Relaxed point defects in LiHf2N3 (Immm)

Each is one defect in a periodic cell, named by the atoms that it adds and removes. Nearby atoms may have rearranged, and its site needn't be the most stable one. Unless it was free, the lattice is the bulk crystal's, which may come from another functional.

One N vacancy (Hf32Li16N47), relaxed in r2SCAN:
95
Lattice="6.4116 0 -8.6627 6.4116 0 8.6627 -19.2348 -9.7768 0" pbc="T T T"
Hf -11.176 -8.254 -6.497
N -6.412 -6.717 -6.497
Li -1.694 -4.726 -6.497
N 0 -3.037 -6.497
Hf 4.82 -1.585 -6.497
N 6.412 -0.006 -6.497
N -11.247 -7.915 -4.352
Li -12.823 -9.71 -4.341
N -8.012 -7.931 -4.328
Hf -6.412 -6.451 -4.335
Hf -3.195 -6.459 -4.339
N -4.807 -4.884 -4.331
N -1.592 -4.881 -4.345
Hf -3.21 -3.309 -4.328
Hf 0 -3.302 -4.333
N 1.607 -1.824 -4.331
N 4.804 -1.84 -4.332
Li 3.19 -0.05 -4.328
N -16.029 -9.772 -2.166
N -12.823 -9.773 -2.169
N -9.617 -9.772 -2.166
Hf -14.436 -8.211 -2.155
Hf -11.211 -8.211 -2.155
Hf -8.024 -8.211 -2.176
N -9.617 -6.729 -2.166
N -6.412 -6.717 -2.157
N -3.206 -6.729 -2.166
Li -4.785 -4.85 -2.175
Li -1.626 -4.85 -2.156
Li 1.626 -4.85 -2.156
N -3.206 -3.056 -2.166
N 3.206 -3.056 -2.166
N 0 -3.046 -2.167
Hf 1.599 -1.57 -2.162
Hf 4.813 -1.57 -2.169
Hf 8.011 -1.57 -2.169
Hf -6.412 -6.435 -0.097
Li -6.412 -9.71 0.009
N -14.423 -7.931 -0.003
N -11.223 -7.931 -0.003
N -7.988 -7.915 0.021
N -4.835 -7.915 0.021
Hf -9.607 -6.459 0.007
Hf -3.216 -6.459 0.007
Hf 0 -6.451 0.003
N -8.003 -4.881 0.013
N -4.82 -4.881 0.013
N -1.605 -4.884 -0.001
N 1.605 -4.884 -0.001
Hf -6.412 -3.302 0.001
Hf -3.202 -3.309 -0.004
Hf 0 -3.315 -0.006
Hf 3.202 -3.309 -0.004
N -1.608 -1.84 0.001
N 1.608 -1.84 0.001
N 4.805 -1.824 0
N 8.018 -1.824 0
Li 3.222 -0.05 -0.003
Li 6.412 -0.002 -0.003
Li 9.601 -0.05 -0.003
N -16.046 -9.774 2.166
N -12.823 -9.767 2.166
N -9.601 -9.774 2.166
Hf -8.059 -8.254 2.166
Hf -14.415 -8.195 2.166
Hf -11.231 -8.195 2.166
N -9.604 -6.739 2.166
N -3.219 -6.739 2.166
Li -1.589 -4.861 2.166
Li 1.589 -4.861 2.166
Li -4.717 -4.726 2.166
N -3.218 -3.061 2.166
N 0 -3.062 2.166
N 3.218 -3.061 2.166
Hf 1.592 -1.585 2.166
Hf 4.81 -1.565 2.166
Hf 8.014 -1.565 2.166
N -11.223 -7.931 4.334
N -7.988 -7.915 4.311
Hf -3.216 -6.459 4.324
N -4.82 -4.881 4.318
N -1.605 -4.884 4.332
Hf -3.202 -3.309 4.335
Hf 0 -3.315 4.337
N 1.608 -1.84 4.331
N 4.805 -1.824 4.332
Li 3.222 -0.05 4.334
Li 6.412 -0.002 4.334
Hf -6.412 -6.435 4.428
N -12.823 -9.773 6.5
Hf -11.211 -8.211 6.486
N -6.412 -6.717 6.489
Li -1.626 -4.85 6.488
N 0 -3.046 6.499
Hf 4.813 -1.57 6.5
